Relaxed crystal structures

Bi2OSe2 (P4/nmm), relaxed in HSE06+D3:
{"group": "P4/nmm", "origin": 2, "cell": {"a": 3.997, "c": 14.307}, "sites": [["Bi", "2c", 0.25, 0.25, 0.085], ["Bi", "2c", 0.25, 0.25, 0.6338], ["O", "2a", 0.75, 0.25, 0], ["Se", "2c", 0.25, 0.25, 0.3996], ["Se", "2c", 0.25, 0.25, 0.816]]}

Sb2OS2 (P4/nmm), relaxed in HSE06+D3:
{"group": "P4/nmm", "origin": 2, "cell": {"a": 3.792, "c": 13.245}, "sites": [["Sb", "2c", 0.25, 0.25, 0.0916], ["Sb", "2c", 0.25, 0.25, 0.6329], ["O", "2a", 0.75, 0.25, 0], ["S", "2c", 0.25, 0.25, 0.3841], ["S", "2c", 0.25, 0.25, 0.8128]]}

Bi2OTe2 (P4/nmm), relaxed in HSE06+D3:
{"group": "P4/nmm", "origin": 2, "cell": {"a": 4.147, "c": 15.457}, "sites": [["Bi", "2c", 0.25, 0.25, 0.0752], ["Bi", "2c", 0.25, 0.25, 0.6392], ["O", "2a", 0.75, 0.25, 0], ["Te", "2c", 0.25, 0.25, 0.4081], ["Te", "2c", 0.25, 0.25, 0.8212]]}

Bi2OS2 (P4/nmm), relaxed in HSE06+D3:
{"group": "P4/nmm", "origin": 2, "cell": {"a": 3.907, "c": 13.649}, "sites": [["Bi", "2c", 0.25, 0.25, 0.0912], ["Bi", "2c", 0.25, 0.25, 0.6314], ["O", "2a", 0.75, 0.25, 0], ["S", "2c", 0.25, 0.25, 0.392], ["S", "2c", 0.25, 0.25, 0.8127]]}

Sb2OSe2 (P4/nmm), relaxed in HSE06+D3:
{"group": "P4/nmm", "origin": 2, "cell": {"a": 3.895, "c": 13.798}, "sites": [["Sb", "2c", 0.25, 0.25, 0.0857], ["Sb", "2c", 0.25, 0.25, 0.632], ["O", "2a", 0.75, 0.25, 0], ["Se", "2c", 0.25, 0.25, 0.3917], ["Se", "2c", 0.25, 0.25, 0.8146]]}
